Relaxed structures from a DFT study of interstitial H in amorphous In-Ga oxide (In:Ga = 2:1)

They can include metastable forms and reference structures, such as a clean host or a free molecule. Learned potentials proposed many of the starting structures, and made any amorphous part.

A periodic cell (Ga24HIn48O108, charge +1), relaxed in r2SCAN:
181
Lattice="13.2072 0 0 0 13.2072 0 0 0 13.2072" pbc="T T T"
O 12.891 0.836 0.086
Ga 12.57 7.637 0.128
O 4.757 7.729 0.221
Ga 1.478 0.379 0.277
O 12.916 3.8 0.419
In 5.396 5.72 0.423
O 0.643 8.963 0.374
O 9.75 11.419 0.357
In 1.617 5.117 0.524
O 3.744 4.311 0.684
Ga 11.371 4.721 0.905
O 6.48 9.879 0.881
O 10.085 1.375 1.043
In 11.248 12.877 0.953
In 7.879 11.34 1.245
Ga 3.51 11.248 1.265
In 7.109 2.844 1.376
O 1.78 12.033 1.441
O 12.089 6.38 1.484
O 6.855 4.843 1.61
O 2.224 6.891 1.551
O 5.281 1.78 1.711
In 0.162 10.576 1.685
O 8.73 7.475 1.822
O 1.789 1.411 1.94
O 3.499 9.497 1.857
In 13.162 2.658 2.338
In 3.401 2.937 2.267
In 5.48 8.806 2.254
O 1.48 4.118 2.409
O 11.937 11.706 2.547
O 11.239 3.859 2.576
O 7.289 12.79 2.662
Ga 9.321 8.81 2.947
O 8.858 10.512 2.916
O 5.693 6.901 2.972
O 4.016 12.144 2.951
Ga 2.395 0.039 3.138
O 11.981 1.177 3.069
In 10.04 1.954 3.101
In 7.73 6.117 3.059
O 8.14 2.759 3.155
Ga 11.577 6.736 3.167
In 2.384 8.261 3.234
O 0.642 9.319 3.224
O 11.099 8.499 3.305
In 5.601 0.541 3.422
O 3.567 1.365 3.895
O 3.708 4.152 3.98
O 6.121 9.823 4.009
O 10.092 5.945 4.132
In 1.503 5.189 4.207
In 8.215 11.888 4.344
O 12.809 6.176 4.391
O 1.121 12.739 4.359
In 12.101 12.745 4.382
O 9.793 0.065 4.47
O 8.402 8.024 4.458
In 4.853 5.852 4.576
O 2.907 6.743 4.582
O 0.078 3.421 4.699
O 3.24 9.574 4.72
In 12.511 9.263 4.762
In 11.403 4.371 4.912
O 7.022 5.256 4.863
In 4.676 11.094 4.908
O 5.997 2.058 4.952
O 9.981 2.858 5.234
In 7.809 3.186 5.229
O 6.338 12.613 5.222
Ga 7.032 9.034 5.421
O 11.625 10.962 5.416
In 4.018 2.755 5.547
Ga 9.792 7.252 5.452
O 0.808 8.318 5.932
O 8.301 10.368 5.954
O 11.19 8.209 6.136
In 1.802 0.14 6.186
Ga 2.463 9.041 6.247
O 3.697 12.532 6.175
O 12.16 0.531 6.287
O 6.288 7.577 6.318
In 10.027 0.834 6.421
O 2.167 2.177 6.405
Ga 0.752 3.314 6.418
O 1.341 5.099 6.415
Ga 6.245 0.844 6.512
O 4.481 4.839 6.457
O 8.003 1.477 6.825
Ga 7.253 5.956 6.762
O 5.53 10.276 6.807
O 11.648 5.242 6.937
O 8.976 6.568 6.917
In 12.913 6.927 7.002
In 10.498 10.324 7.034
O 7.5 4.074 7.163
O 4.965 2.075 7.357
In 2.903 5.999 7.405
O 3.557 8.008 7.439
O 2.117 10.44 7.424
In 7.422 11.32 7.716
O 9.499 12.118 7.681
O 12.913 2.956 7.857
In 4.076 11.495 7.946
O 6 12.845 8.03
O 1.116 12.998 8.113
In 5.454 4.155 8.249
O 12.383 10.177 8.176
In 5.58 8.462 8.264
In 12.542 0.978 8.352
O 10.412 1.574 8.381
Ga 0.641 11.234 8.437
Ga 11.785 4.251 8.528
O 6.541 6.075 8.545
O 1.329 7.068 8.534
In 8.566 2.79 8.637
O 9.992 8.942 8.631
In 9.935 6.726 8.712
O 7.306 9.496 8.719
O 11.931 7.235 8.953
O 3.831 5.327 9.108
O 10.031 4.436 9.168
In 2.381 8.827 9.223
In 5.051 1.169 9.297
O 4.187 9.916 9.361
O 6.477 2.793 9.46
Ga 11.731 9.127 9.59
O 3.63 12.74 9.718
O 12.053 12.657 9.704
In 9.912 13.099 9.763
O 1.521 10.593 9.922
O 12.722 4.781 10.031
O 8.268 11.825 10.087
O 3.597 2.446 10.199
In 8.74 9.726 10.167
In 0.384 6.66 10.4
O 5.51 7.666 10.394
O 8.667 1.609 10.462
O 0.205 1.665 10.482
Ga 4.05 6.463 10.542
In 2.206 0.923 10.563
In 7.025 6.025 10.619
O 9.2 6.552 10.658
O 10.713 10.254 10.768
O 13.016 8.678 10.879
O 2.586 7.489 11.008
O 5.972 0.532 11.06
O 7.947 4.214 11.111
In 3.972 11.163 11.147
Ga 9.758 4.649 11.191
Ga 7.085 2.505 11.271
O 5.992 10.667 11.306
Ga 6.962 12.212 11.287
Ga 12.57 0.174 11.433
In 13.1 3.431 11.569
O 4.834 5.193 11.593
O 10.848 3.196 11.71
O 1.143 12.609 11.717
O 10.703 0.267 11.785
Ga 3.77 3.544 11.821
In 0.711 10.402 11.805
O 1.954 4.11 11.88
O 8.389 9.111 12.079
In 6.276 8.78 12.261
Ga 9.82 1.8 12.397
O 5.5 2.801 12.357
O 0.286 6.324 12.452
O 2.744 10.147 12.451
O 2.861 1.325 12.616
O 7.09 6.739 12.603
Ga 10.713 10.226 12.599
O 7.996 2.058 12.905
In 9.137 7.285 12.92
In 4.941 0.866 12.97
O 10.109 5.39 12.956
O 12.347 11.151 12.996
H 7.714 0.44 13.087
O 4.34 12.125 13.123
O 7.222 12.783 13.05
In 2.713 8.208 13.202
O 10.936 8.457 13.154

A periodic cell (Ga24HIn48O108, charge +1), relaxed in HSE06:
181
Lattice="13.2072 0 0 0 13.2072 0 0 0 13.2072" pbc="T T T"
O 12.874 0.813 0.112
Ga 12.588 7.638 0.116
O 4.77 7.732 0.205
Ga 1.453 0.354 0.294
O 12.924 3.805 0.406
In 5.394 5.724 0.403
O 0.65 8.969 0.371
O 9.748 11.373 0.364
In 1.635 5.122 0.528
O 3.757 4.308 0.702
Ga 11.386 4.736 0.892
O 6.547 9.819 0.892
In 11.227 12.837 0.927
O 10.087 1.339 1.099
In 7.879 11.332 1.248
Ga 3.517 11.277 1.319
In 7.093 2.848 1.375
O 1.777 12.023 1.448
O 12.101 6.388 1.476
O 2.239 6.913 1.505
O 6.826 4.844 1.61
O 5.283 1.768 1.708
In 0.158 10.571 1.683
O 8.746 7.449 1.826
O 3.518 9.508 1.845
O 1.779 1.412 1.947
In 13.153 2.662 2.32
In 3.393 2.936 2.268
In 5.483 8.814 2.254
O 1.474 4.12 2.41
O 11.969 11.745 2.536
O 11.247 3.865 2.553
O 7.239 12.742 2.666
Ga 9.333 8.797 2.941
O 8.842 10.492 2.92
In 7.698 6.127 3.045
O 5.689 6.923 2.995
O 3.994 12.153 2.988
O 11.99 1.233 3.149
In 10.044 1.965 3.124
O 8.131 2.746 3.141
Ga 2.38 0.06 3.158
Ga 11.591 6.727 3.162
In 2.381 8.267 3.204
O 0.646 9.327 3.226
O 11.106 8.488 3.305
In 5.589 0.54 3.429
O 3.567 1.375 3.892
O 3.709 4.134 3.98
O 6.099 9.804 4.025
O 10.128 5.938 4.142
In 1.486 5.184 4.214
In 8.198 11.884 4.331
O 12.826 6.185 4.38
O 1.116 12.768 4.384
In 12.092 12.753 4.385
O 9.76 0.061 4.463
In 4.829 5.829 4.547
O 2.897 6.731 4.517
O 8.425 8.008 4.454
O 0.083 3.454 4.731
O 3.244 9.557 4.714
In 12.514 9.25 4.762
O 5.985 2.059 4.95
In 11.407 4.367 4.921
O 7.014 5.274 4.854
In 4.672 11.08 4.935
O 9.961 2.878 5.215
In 7.796 3.189 5.207
O 6.323 12.616 5.223
Ga 7.066 9.017 5.392
O 11.63 10.95 5.404
In 4.017 2.76 5.548
Ga 9.814 7.237 5.452
O 0.806 8.325 5.949
O 8.277 10.379 5.932
O 11.2 8.204 6.132
In 1.831 0.154 6.191
Ga 2.476 9.019 6.241
O 3.695 12.523 6.191
O 12.079 0.517 6.282
In 9.979 0.819 6.412
O 2.168 2.185 6.396
Ga 0.761 3.332 6.443
O 4.486 4.856 6.446
O 1.376 5.102 6.426
O 6.349 7.616 6.374
Ga 6.23 0.849 6.513
O 7.982 1.485 6.805
Ga 7.269 5.962 6.765
O 5.495 10.304 6.835
O 11.697 5.23 6.939
O 9.006 6.54 6.916
In 12.92 6.936 7.01
In 10.503 10.351 7.032
O 7.503 4.068 7.135
O 4.954 2.08 7.359
In 2.915 5.996 7.431
O 3.566 7.999 7.445
O 2.145 10.42 7.413
In 7.404 11.334 7.68
O 9.462 12.111 7.667
O 12.917 2.936 7.872
In 4.072 11.507 7.967
O 5.994 12.859 8.036
O 1.054 12.966 8.058
In 5.469 4.157 8.226
O 12.36 10.204 8.176
In 12.498 0.958 8.312
In 5.587 8.514 8.261
O 10.374 1.584 8.351
Ga 0.668 11.19 8.375
Ga 11.797 4.245 8.533
O 6.571 6.027 8.548
O 1.335 7.077 8.545
In 8.551 2.799 8.61
O 9.99 8.952 8.618
In 9.943 6.737 8.712
O 7.295 9.559 8.734
O 11.931 7.245 8.942
O 3.851 5.31 9.107
O 10.047 4.429 9.166
In 2.403 8.824 9.239
In 5.048 1.177 9.311
O 4.184 9.929 9.376
O 6.453 2.806 9.461
Ga 11.732 9.133 9.583
O 3.61 12.737 9.733
O 11.974 12.741 9.722
In 9.873 13.168 9.786
O 1.474 10.559 9.891
O 12.741 4.789 10.028
In 8.755 9.761 10.149
O 8.294 11.847 10.131
O 3.588 2.419 10.23
O 8.622 1.633 10.41
In 0.378 6.675 10.395
O 5.536 7.657 10.364
O 0.223 1.682 10.517
Ga 4.077 6.462 10.526
In 2.2 0.914 10.607
In 7.056 6.037 10.602
O 9.209 6.536 10.637
O 10.721 10.237 10.769
O 12.999 8.67 10.886
O 2.617 7.485 10.993
O 5.936 0.495 11.07
O 7.947 4.227 11.111
Ga 9.759 4.639 11.181
In 3.999 11.169 11.166
Ga 7.1 2.526 11.268
O 6 10.661 11.342
Ga 6.965 12.209 11.301
Ga 12.545 0.216 11.435
In 13.127 3.456 11.564
O 4.827 5.194 11.6
O 10.848 3.199 11.732
O 1.094 12.604 11.711
O 10.678 0.297 11.829
Ga 3.787 3.551 11.813
In 0.7 10.407 11.787
O 1.973 4.093 11.91
O 8.398 9.067 12.027
In 6.301 8.766 12.259
O 5.505 2.782 12.352
O 0.303 6.324 12.44
O 2.727 10.137 12.388
Ga 9.85 1.828 12.49
O 2.853 1.262 12.64
O 7.097 6.727 12.588
Ga 10.718 10.194 12.594
O 8.017 2.082 12.912
O 10.121 5.395 12.941
In 9.141 7.272 12.916
In 4.93 0.856 12.971
O 12.342 11.119 13.004
H 7.729 0.438 13.088
O 10.939 8.433 13.148
O 7.248 12.784 13.055
In 2.731 8.227 13.173
O 4.361 12.104 13.159

A periodic cell (Ga24HIn48O108, charge +1), relaxed in r2SCAN:
181
Lattice="13.2072 0 0 0 13.2072 0 0 0 13.2072" pbc="T T T"
Ga 12.596 7.672 0.039
O 4.346 11.996 0.039
O 12.921 0.837 0.137
Ga 1.527 0.353 0.303
O 4.799 7.644 0.294
O 9.723 11.446 0.324
O 12.893 3.797 0.372
In 5.421 5.637 0.398
O 0.698 8.973 0.355
In 1.626 5.106 0.508
O 3.766 4.213 0.66
Ga 11.363 4.737 0.834
O 6.433 9.909 0.922
In 11.243 12.836 0.964
O 9.941 1.224 1.078
In 7.805 11.468 1.139
In 7.116 2.802 1.403
O 12.024 6.4 1.408
Ga 3.53 11.246 1.436
O 2.259 6.874 1.514
O 1.787 12.007 1.481
In 0.155 10.561 1.671
O 5.276 1.772 1.772
O 6.735 4.807 1.751
O 8.754 7.416 1.786
O 3.49 9.461 1.847
O 1.781 1.391 1.959
In 13.121 2.626 2.241
In 3.392 2.898 2.281
In 5.488 8.829 2.32
O 1.454 4.088 2.378
O 11.181 3.836 2.48
O 11.955 11.701 2.568
O 7.205 12.759 2.698
O 8.807 10.516 2.817
Ga 9.307 8.824 2.86
O 11.946 1.186 3.073
In 9.998 1.92 3.114
In 7.718 6.124 3.081
Ga 11.552 6.729 3.108
O 5.724 6.971 3.105
O 3.981 12.138 3.063
Ga 2.354 0.047 3.189
O 8.09 2.675 3.206
In 2.377 8.221 3.228
O 0.649 9.301 3.205
O 11.075 8.493 3.279
In 5.587 0.557 3.497
O 3.532 1.361 3.947
O 3.665 4.13 3.986
O 6.162 9.879 4.035
O 10.077 5.927 4.095
In 1.474 5.149 4.194
O 12.79 6.156 4.318
In 8.184 11.839 4.308
O 8.411 8.03 4.407
O 1.074 12.773 4.41
In 12.053 12.767 4.414
O 9.75 0.043 4.499
In 4.822 5.815 4.569
O 2.875 6.706 4.574
O 0.057 3.413 4.703
In 12.5 9.256 4.724
O 3.288 9.526 4.72
In 11.389 4.371 4.895
O 7.01 5.234 4.893
O 5.953 2.065 5.024
In 4.696 11.085 4.963
O 9.956 2.873 5.252
In 7.788 3.175 5.252
O 6.359 12.612 5.269
Ga 9.794 7.245 5.404
Ga 7.068 9.022 5.399
O 11.627 10.955 5.396
In 3.993 2.768 5.594
O 0.813 8.332 5.906
O 8.312 10.345 5.985
O 11.187 8.194 6.104
In 1.869 0.144 6.201
O 3.768 12.584 6.188
O 12 0.542 6.346
O 6.324 7.607 6.325
Ga 2.471 9.036 6.252
Ga 0.723 3.313 6.424
O 1.324 5.095 6.427
In 9.93 0.798 6.487
O 2.148 2.192 6.452
O 4.477 4.826 6.464
Ga 6.207 0.824 6.56
Ga 7.231 5.948 6.744
O 5.542 10.273 6.844
O 7.962 1.493 6.852
O 11.673 5.283 6.915
O 8.971 6.541 6.866
In 12.927 6.976 7.008
In 10.482 10.307 6.987
O 7.49 4.069 7.208
O 4.943 2.074 7.437
In 2.894 5.984 7.425
O 2.15 10.485 7.357
O 3.556 8.003 7.463
O 9.49 12.087 7.704
O 12.831 2.939 7.832
In 7.422 11.293 7.766
In 4.063 11.497 7.954
O 1.021 12.972 8.023
O 12.354 10.158 8.128
O 6.016 12.836 8.071
In 5.562 8.428 8.233
In 5.436 4.09 8.288
Ga 0.633 11.196 8.343
In 12.501 0.972 8.375
Ga 11.863 4.341 8.515
O 6.446 6.073 8.479
O 1.341 7.106 8.538
O 10.226 1.51 8.582
In 8.521 2.826 8.634
In 9.938 6.786 8.65
O 9.969 8.995 8.577
O 11.932 7.256 8.95
O 7.163 9.564 8.922
O 3.796 5.232 9.111
O 10.14 4.547 9.206
In 2.475 8.825 9.33
In 5.053 1.107 9.378
O 4.233 9.964 9.387
O 6.528 2.69 9.537
Ga 11.735 9.149 9.58
O 3.472 12.733 9.62
O 12.13 12.616 9.719
O 1.387 10.501 9.843
In 10.033 12.817 9.793
O 12.822 4.775 10.02
O 8.285 11.757 10.175
O 3.641 2.426 10.264
In 8.744 9.532 10.25
In 0.411 6.681 10.401
O 5.456 7.603 10.403
H 6.23 10.192 10.367
O 0.233 1.627 10.475
In 7.082 6.155 10.502
O 8.977 7.102 10.453
In 2.233 0.917 10.618
Ga 4.056 6.335 10.559
O 8.094 4.286 10.691
O 10.686 10.284 10.744
O 8.357 1.271 10.945
O 2.596 7.379 11.012
O 12.924 8.644 10.964
O 5.597 13.188 11.041
Ga 9.894 4.44 11.151
In 4.151 11.321 11.194
O 6.075 10.449 11.302
Ga 7.385 12.832 11.341
Ga 7.18 2.771 11.402
Ga 12.593 0.169 11.476
In 13.132 3.395 11.546
O 4.865 5.06 11.599
O 10.88 2.986 11.651
O 10.734 0.219 11.789
In 0.748 10.4 11.787
O 1.161 12.597 11.762
Ga 3.784 3.414 11.929
O 1.963 4.016 11.92
O 2.808 10.039 12.179
O 8.417 9.152 12.252
O 5.608 2.644 12.387
O 0.314 6.31 12.447
In 6.317 8.676 12.405
Ga 9.711 1.69 12.473
O 7.146 6.618 12.572
Ga 10.684 10.236 12.591
O 2.976 1.254 12.668
O 10.265 5.448 12.684
In 9.181 7.279 12.881
O 8.3 2.907 12.957
O 12.348 11.136 12.986
In 5.125 0.685 13.079
O 7.18 13.057 13.135
In 2.771 8.224 13.182
O 10.951 8.482 13.161

A periodic cell (Ga24HIn48O108, charge +1), relaxed in HSE06:
181
Lattice="13.2072 0 0 0 13.2072 0 0 0 13.2072" pbc="T T T"
Ga 12.611 7.662 0.041
O 4.365 11.968 0.065
O 12.939 0.875 0.235
Ga 1.523 0.302 0.318
O 12.889 3.822 0.304
O 4.799 7.647 0.259
O 9.697 11.395 0.331
In 5.414 5.65 0.379
O 0.693 8.975 0.36
In 1.637 5.099 0.508
O 3.784 4.204 0.664
Ga 11.363 4.745 0.808
In 11.21 12.79 0.915
O 6.488 9.845 0.955
O 9.976 1.215 1.102
In 7.793 11.447 1.169
In 7.088 2.827 1.413
O 12.029 6.396 1.396
O 2.258 6.879 1.471
Ga 3.513 11.239 1.451
O 1.77 11.965 1.474
O 6.715 4.829 1.739
In 0.132 10.551 1.682
O 5.271 1.766 1.773
O 8.753 7.407 1.794
O 3.499 9.449 1.853
O 1.823 1.349 1.96
In 13.093 2.516 2.037
In 3.372 2.88 2.268
O 1.417 4.024 2.338
In 5.475 8.839 2.347
O 11.188 3.814 2.415
O 11.972 11.756 2.55
O 7.159 12.717 2.717
O 8.794 10.502 2.846
Ga 9.315 8.815 2.867
In 10.016 1.947 3.11
In 7.683 6.143 3.073
Ga 11.563 6.72 3.098
O 5.704 6.983 3.123
O 3.957 12.125 3.079
Ga 2.357 0.042 3.219
O 11.967 1.264 3.176
O 8.092 2.671 3.186
In 2.351 8.212 3.207
O 0.636 9.302 3.215
O 11.082 8.483 3.275
In 5.57 0.553 3.504
O 3.538 1.348 3.969
O 3.643 4.096 3.971
O 10.113 5.91 4.093
O 6.138 9.854 4.071
In 1.446 5.096 4.166
O 12.81 6.146 4.287
In 8.176 11.852 4.314
O 8.434 8.014 4.415
O 1.072 12.788 4.435
In 12.043 12.781 4.409
O 9.731 0.044 4.496
In 4.781 5.778 4.526
O 2.845 6.664 4.488
In 12.492 9.244 4.738
O 3.285 9.504 4.718
O 0.087 3.452 4.783
In 11.417 4.352 4.884
O 6.992 5.258 4.879
O 5.946 2.072 5.015
In 4.683 11.072 4.989
O 9.948 2.896 5.223
In 7.784 3.182 5.213
O 6.333 12.618 5.275
Ga 9.822 7.214 5.403
Ga 7.11 9.013 5.392
O 11.621 10.952 5.385
In 3.994 2.769 5.592
O 0.81 8.339 5.919
O 8.298 10.371 5.979
O 11.203 8.175 6.098
In 1.878 0.185 6.201
O 3.733 12.555 6.208
O 11.941 0.533 6.349
Ga 2.479 9.016 6.251
O 4.473 4.834 6.441
O 6.4 7.657 6.411
In 9.892 0.803 6.471
O 2.163 2.215 6.476
Ga 0.751 3.362 6.486
O 1.348 5.135 6.461
Ga 6.206 0.839 6.556
Ga 7.241 5.954 6.744
O 7.95 1.508 6.815
O 11.711 5.272 6.908
O 8.997 6.507 6.861
O 5.507 10.312 6.88
In 12.951 6.963 7.007
In 10.485 10.364 6.999
O 7.497 4.062 7.15
O 4.945 2.084 7.442
In 2.917 5.991 7.449
O 2.169 10.441 7.386
O 3.574 7.995 7.459
In 7.402 11.312 7.743
O 9.449 12.114 7.709
O 12.848 2.934 7.873
In 4.049 11.514 7.982
O 0.987 12.95 7.983
O 12.338 10.204 8.137
O 6.013 12.859 8.072
In 5.559 8.494 8.241
In 12.486 0.964 8.329
In 5.445 4.078 8.264
Ga 0.659 11.173 8.313
Ga 11.86 4.348 8.512
O 6.474 5.98 8.483
O 10.168 1.563 8.56
In 8.51 2.881 8.582
In 9.949 6.822 8.631
O 1.356 7.133 8.55
O 9.965 9.024 8.551
O 11.937 7.28 8.928
O 7.153 9.631 8.946
O 3.813 5.21 9.108
O 10.147 4.568 9.202
In 2.472 8.845 9.337
In 5.068 1.108 9.396
O 4.22 9.978 9.405
O 6.558 2.675 9.524
Ga 11.744 9.158 9.57
O 3.47 12.734 9.655
O 12.036 12.726 9.72
O 1.364 10.508 9.847
In 9.963 12.951 9.808
O 12.835 4.808 9.999
In 8.759 9.561 10.233
O 8.325 11.771 10.233
O 3.655 2.403 10.289
O 5.483 7.591 10.34
In 0.418 6.708 10.394
O 8.975 7.106 10.411
H 6.248 10.187 10.392
O 0.268 1.649 10.509
In 7.107 6.155 10.48
Ga 4.082 6.344 10.531
In 2.244 0.912 10.66
O 8.099 4.276 10.699
O 10.699 10.233 10.754
O 12.943 8.65 10.947
O 8.38 1.238 10.997
O 2.632 7.394 10.996
O 5.609 13.177 11.05
Ga 9.898 4.437 11.134
In 4.16 11.308 11.219
O 6.066 10.423 11.325
Ga 7.199 2.755 11.401
Ga 7.387 12.814 11.387
Ga 12.576 0.229 11.463
In 13.171 3.44 11.502
O 10.875 2.988 11.647
O 4.865 5.075 11.598
In 0.727 10.403 11.791
O 1.08 12.606 11.775
O 10.755 0.229 11.862
Ga 3.817 3.44 11.915
O 1.99 4.006 11.935
O 8.432 9.123 12.22
O 2.783 10.053 12.18
O 5.612 2.623 12.369
O 0.34 6.32 12.43
In 6.347 8.667 12.422
Ga 9.722 1.716 12.515
O 7.15 6.619 12.547
Ga 10.668 10.195 12.592
O 2.973 1.169 12.677
O 10.257 5.45 12.665
In 9.18 7.268 12.883
O 8.281 2.888 12.981
O 12.325 11.1 13.009
In 5.12 0.67 13.086
In 2.774 8.23 13.159
O 10.954 8.447 13.154
O 7.153 13.023 13.169

A periodic cell (Ga24HIn48O108, charge +1), relaxed in r2SCAN:
181
Lattice="13.2072 0 0 0 13.2072 0 0 0 13.2072" pbc="T T T"
O 4.307 12.024 0.005
O 12.87 0.842 0.116
Ga 12.603 7.692 0.053
Ga 1.473 0.358 0.267
O 4.782 7.657 0.266
O 12.978 3.836 0.386
In 5.475 5.645 0.438
O 0.693 9.002 0.363
O 9.736 11.431 0.388
In 1.695 5.128 0.528
O 3.827 4.299 0.721
Ga 11.416 4.766 0.794
H 7.654 4.259 1.034
O 6.399 9.885 0.96
In 11.207 12.885 0.973
O 9.792 1.227 1.124
In 7.815 11.352 1.142
In 7.592 1.487 1.427
O 12.048 6.426 1.421
Ga 3.521 11.251 1.404
O 2.236 6.909 1.534
O 1.768 12.025 1.465
O 7.069 4.815 1.581
O 5.328 1.644 1.7
In 0.124 10.588 1.666
O 8.76 7.484 1.814
O 3.479 9.469 1.844
O 1.796 1.419 1.907
In 13.185 2.684 2.284
In 3.486 2.921 2.267
In 5.452 8.711 2.281
O 11.224 3.878 2.45
O 1.52 4.113 2.406
O 11.922 11.726 2.568
O 7.281 12.897 2.612
O 5.739 6.767 2.906
Ga 9.292 8.862 2.922
O 8.764 10.552 2.876
O 11.978 1.197 2.997
O 3.962 12.14 3.045
Ga 2.325 0.072 3.147
In 7.823 6.116 3.103
Ga 11.556 6.76 3.112
In 10.11 2.073 3.18
O 8.121 2.592 3.168
In 2.34 8.247 3.228
O 0.614 9.326 3.206
O 11.062 8.52 3.316
In 5.488 0.54 3.5
O 3.503 1.391 3.911
O 3.728 4.14 3.994
O 6.089 9.776 3.996
O 10.074 5.963 4.104
In 1.507 5.175 4.209
O 12.791 6.167 4.324
In 8.228 11.922 4.333
O 8.391 8.059 4.443
O 1.077 12.79 4.397
In 12.065 12.794 4.397
O 9.792 0.093 4.491
In 4.865 5.839 4.581
O 2.913 6.732 4.563
O 0.05 3.426 4.699
O 3.237 9.536 4.709
In 12.495 9.286 4.75
O 7.047 5.216 4.867
In 4.67 11.05 4.91
O 5.936 2.046 4.996
In 11.424 4.455 4.969
O 9.986 2.944 5.25
In 7.782 3.146 5.216
O 6.345 12.6 5.171
Ga 9.788 7.294 5.425
Ga 7.012 9.069 5.445
O 11.627 10.991 5.416
In 3.99 2.779 5.598
O 0.808 8.334 5.915
O 8.301 10.401 5.956
O 11.196 8.215 6.125
O 3.783 12.583 6.144
In 1.865 0.116 6.211
O 12.041 0.584 6.307
O 6.276 7.554 6.26
Ga 2.47 9.029 6.256
O 2.148 2.166 6.434
Ga 0.731 3.298 6.42
O 1.359 5.07 6.409
Ga 6.207 0.816 6.524
In 9.954 0.834 6.476
O 4.484 4.839 6.473
Ga 7.249 5.942 6.744
O 7.958 1.484 6.814
O 5.567 10.239 6.77
O 8.98 6.553 6.876
O 11.685 5.315 6.965
In 10.497 10.379 7.032
In 12.905 7.031 7.063
O 7.501 4.064 7.202
O 2.162 10.528 7.302
O 4.96 2.066 7.411
In 2.892 5.983 7.436
O 3.549 8.006 7.466
O 9.482 12.157 7.705
O 12.846 2.961 7.841
In 7.455 11.296 7.794
In 4.105 11.49 7.911
O 6.012 12.82 8.023
O 12.377 10.176 8.15
O 1.008 12.98 8.058
In 5.583 8.424 8.243
In 5.452 4.119 8.271
Ga 0.679 11.179 8.324
In 12.474 0.982 8.363
O 10.284 1.599 8.482
Ga 11.85 4.338 8.55
O 6.471 6.104 8.487
O 1.334 7.102 8.547
O 10.006 9.027 8.58
In 8.512 2.807 8.698
In 9.918 6.829 8.672
O 7.308 9.444 8.72
O 11.92 7.269 8.995
O 3.814 5.263 9.127
O 10.121 4.575 9.254
In 2.49 8.81 9.337
O 4.252 9.947 9.337
In 5.052 1.123 9.356
O 6.481 2.752 9.533
Ga 11.722 9.177 9.608
O 3.484 12.708 9.575
O 11.966 12.704 9.738
O 1.426 10.5 9.832
In 9.866 13.051 9.837
O 12.821 4.782 10.045
O 3.545 2.413 10.132
O 8.244 11.779 10.125
In 8.7 9.549 10.232
In 0.403 6.695 10.42
O 5.455 7.653 10.407
In 2.179 0.865 10.523
O 0.194 1.65 10.479
In 7.064 6.189 10.533
O 8.962 7.152 10.475
Ga 4.067 6.375 10.573
O 8.576 1.611 10.686
O 10.655 10.258 10.768
O 8.049 4.364 10.862
O 5.571 0.02 11.034
O 2.593 7.395 11.015
O 12.939 8.669 10.97
In 4.139 11.265 11.137
Ga 9.877 4.511 11.178
Ga 7.138 2.769 11.398
O 6.096 10.579 11.381
Ga 7.031 12.189 11.43
Ga 12.525 0.186 11.462
In 13.197 3.415 11.563
O 4.897 5.109 11.597
Ga 3.799 3.464 11.742
O 1.086 12.591 11.711
O 10.908 3.113 11.791
In 0.738 10.418 11.778
O 10.667 0.264 11.868
O 2.028 4.089 11.904
O 5.463 2.622 12.201
O 2.797 10.041 12.173
O 8.404 9.24 12.267
Ga 9.698 1.788 12.394
In 6.276 8.759 12.353
O 0.334 6.331 12.465
O 2.862 1.248 12.571
O 7.129 6.718 12.593
Ga 10.681 10.248 12.598
O 10.24 5.509 12.727
In 9.159 7.353 12.904
In 4.956 0.752 12.986
O 8.126 2.724 13.032
O 12.333 11.158 12.986
O 7.219 12.99 13.097
In 2.754 8.237 13.189
O 10.956 8.5 13.183
